Relaxed structures from a DFT study of Al on In's site at the coherent twin boundary on (111) in InP (F-43m); a rotation twin

They can include metastable forms, forms that only their symmetry keeps from distorting, and reference structures, such as a clean host or a free molecule. Many lattices were held, and may come from another functional. Learned potentials proposed many of the starting structures, and made any amorphous part.

A periodic cell with the fault and a point defect at one site (1 Al, 119 In and 120 P atoms), relaxed in r2SCAN:
240
Lattice="12.6145 -7.283 0 0 14.566 0 0 0 34.3467" pbc="T T T"
P 0.001 0 2.393
P 6.308 -3.641 2.564
P 10.513 -3.645 2.563
P 4.203 0.002 2.563
P 8.411 0 2.563
P 2.104 3.638 2.563
P 6.309 3.642 2.564
P 10.516 3.643 2.563
P 0.001 7.283 2.564
P 4.206 7.283 2.563
P 8.414 7.285 2.564
P 2.1 10.926 2.563
In 8.41 -4.855 3.421
In 2.078 -1.199 3.379
In 6.306 -1.213 3.418
In 10.514 -1.216 3.418
In 0.001 2.398 3.379
In 4.207 2.428 3.421
In 8.412 2.429 3.418
In 2.103 6.067 3.418
In 6.311 6.07 3.418
In 10.539 6.084 3.379
In 0.001 9.71 3.421
In 4.204 9.712 3.418
P 8.41 -4.855 5.995
P 2.09 -1.206 5.961
P 6.305 -1.211 5.992
P 10.511 -1.217 5.992
P 0 2.413 5.961
P 4.205 2.428 5.995
P 8.413 2.429 5.992
P 2.104 6.067 5.992
P 6.31 6.072 5.992
P 10.525 6.077 5.961
P 0 9.711 5.995
P 4.202 9.712 5.992
In 10.516 -6.07 6.849
In 4.193 -2.42 6.838
In 2.1 1.213 6.849
In 0 4.842 6.838
In 8.422 4.863 6.838
In 0 12.142 6.849
In 8.407 -2.427 6.856
In 6.309 1.217 6.856
In 10.514 1.212 6.856
In 4.208 4.856 6.856
In 2.101 8.495 6.856
In 6.306 8.5 6.856
P 10.512 -6.069 9.432
P 4.199 -2.424 9.424
P 8.407 -2.427 9.438
P 2.101 1.214 9.432
P 6.307 1.216 9.438
P 10.512 1.213 9.438
P -0.001 4.85 9.425
P 4.206 4.856 9.438
P 8.414 4.859 9.424
P 2.101 8.496 9.438
P 6.306 8.499 9.438
P -0.001 12.14 9.432
In 8.41 -4.855 10.293
In 2.1 -1.213 10.293
In 6.302 -1.214 10.29
In 10.514 -1.217 10.291
In -0.001 2.427 10.293
In 4.203 2.428 10.293
In 8.411 2.432 10.29
In 2.099 6.066 10.291
In 6.311 6.069 10.291
In 10.512 6.07 10.293
In -0.001 9.712 10.293
In 4.202 9.715 10.29
P 8.409 -4.855 12.869
P 2.101 -1.213 12.869
P 6.305 -1.214 12.867
P 10.512 -1.214 12.867
P -0.001 2.428 12.869
P 4.203 2.428 12.869
P 8.409 2.43 12.867
P 2.1 6.069 12.867
P 6.307 6.069 12.867
P 10.511 6.07 12.869
P -0.001 9.712 12.869
P 4.204 9.713 12.867
In 6.306 -3.641 13.728
In 10.511 -3.641 13.729
In -0.001 0 13.729
In 4.204 0 13.729
In 8.408 0 13.725
In 2.101 3.642 13.729
In 6.306 3.642 13.728
In 10.511 3.642 13.729
In -0.001 7.284 13.728
In 4.204 7.283 13.725
In 8.408 7.283 13.729
In 2.101 10.925 13.729
P 6.307 -3.641 16.305
P 10.511 -3.641 16.306
P -0.001 0 16.305
P 4.204 0 16.306
P 8.409 0 16.303
P 2.101 3.642 16.306
P 6.306 3.642 16.305
P 10.511 3.642 16.306
P -0.001 7.284 16.305
P 4.204 7.283 16.303
P 8.409 7.283 16.306
P 2.101 10.925 16.306
In 10.511 -6.069 17.166
In 4.204 -2.428 17.166
In 8.409 -2.427 17.166
In 2.101 1.214 17.166
In 6.307 1.214 17.166
In 10.51 1.214 17.166
In -0.001 4.856 17.166
In 4.204 4.856 17.166
In 8.408 4.855 17.166
In 2.102 8.497 17.166
In 6.306 8.497 17.166
In -0.001 12.139 17.166
P 10.512 -6.069 19.743
P 4.204 -2.428 19.742
P 8.409 -2.427 19.743
P 2.102 1.214 19.743
P 6.307 1.213 19.743
P 10.511 1.214 19.743
P -0.001 4.856 19.743
P 4.204 4.856 19.743
P 8.409 4.855 19.742
P 2.103 8.497 19.743
P 6.306 8.496 19.743
P -0.001 12.139 19.743
In 8.409 -4.855 20.602
In 2.102 -1.214 20.603
In 6.306 -1.214 20.604
In 10.512 -1.214 20.604
In -0.001 2.428 20.603
In 4.204 2.428 20.602
In 8.408 2.428 20.604
In 2.101 6.069 20.604
In 6.307 6.069 20.604
In 10.511 6.069 20.603
In -0.001 9.711 20.602
In 4.205 9.711 20.604
P 8.411 -4.856 23.178
P 2.103 -1.215 23.178
P 6.307 -1.216 23.18
P 10.514 -1.214 23.181
P 0 2.428 23.179
P 4.204 2.427 23.178
P 8.408 2.429 23.18
P 2.101 6.069 23.18
P 6.308 6.067 23.18
P 10.511 6.068 23.179
P 0 9.712 23.177
P 4.206 9.712 23.18
In 6.311 -3.644 24.047
In 10.512 -3.642 24.044
In 0 0 24.04
In 4.205 0 24.044
In 8.41 0 24.04
In 2.103 3.641 24.044
In 6.304 3.639 24.047
In 10.512 3.641 24.044
In 0 7.287 24.047
In 4.205 7.283 24.04
In 8.41 7.283 24.044
In 2.102 10.924 24.044
P 6.318 -3.648 26.632
P 10.514 -3.641 26.627
P 0.001 0 26.622
P 4.206 -0.002 26.627
P 8.41 0 26.622
P 2.102 3.642 26.627
P 6.298 3.635 26.632
P 10.511 3.641 26.627
P 0.001 7.294 26.632
P 4.206 7.283 26.622
P 8.41 7.281 26.627
P 2.105 10.924 26.627
In 8.421 -4.862 27.499
In 2.102 -1.214 27.482
In 6.311 -1.217 27.48
In 10.514 -1.211 27.48
In 0.001 2.426 27.482
In 4.195 2.421 27.499
In 8.407 2.427 27.48
In 2.102 6.072 27.48
In 6.306 6.066 27.48
In 10.514 6.07 27.482
In 0.001 9.722 27.499
In 4.209 9.71 27.48
P 8.434 -4.869 30.08
P 2.104 -1.215 30.056
P 6.314 -1.218 30.055
P 10.514 -1.208 30.055
P 0.002 2.428 30.056
P 4.183 2.414 30.08
P 8.405 2.425 30.055
P 2.103 6.075 30.055
P 6.304 6.065 30.055
P 10.513 6.068 30.056
P 0.001 9.736 30.08
P 4.212 9.708 30.055
In 4.208 -2.429 30.908
In 8.417 -2.432 30.914
In 6.302 1.21 30.914
In 10.514 1.22 30.914
In 0.002 4.857 30.908
In 4.2 4.851 30.914
In 8.409 4.854 30.908
In 2.104 8.503 30.914
In 6.315 8.493 30.914
In 10.54 -6.085 30.951
In 2.078 1.198 30.951
In 0.001 12.168 30.951
P 10.652 -6.15 33.54
P 4.209 -2.43 33.482
P 8.434 -2.445 33.489
P 1.966 1.133 33.54
P 6.283 1.202 33.488
P 10.517 1.241 33.488
P 4.184 4.838 33.488
P 0.001 4.858 33.482
P 8.408 4.853 33.482
P 2.101 8.524 33.488
P 6.335 8.485 33.489
P 0.002 12.297 33.54
In 10.539 -3.683 34.337
In 6.315 -3.645 34.336
Al 0.001 0 34.338
In 4.16 -0.002 34.337
In 8.411 0 34.335
In 2.079 3.601 34.337
In 6.303 3.638 34.336
In 10.536 3.683 34.337
In 0.002 7.289 34.336
In 4.207 7.283 34.335
In 8.459 7.281 34.338
In 2.082 10.965 34.337
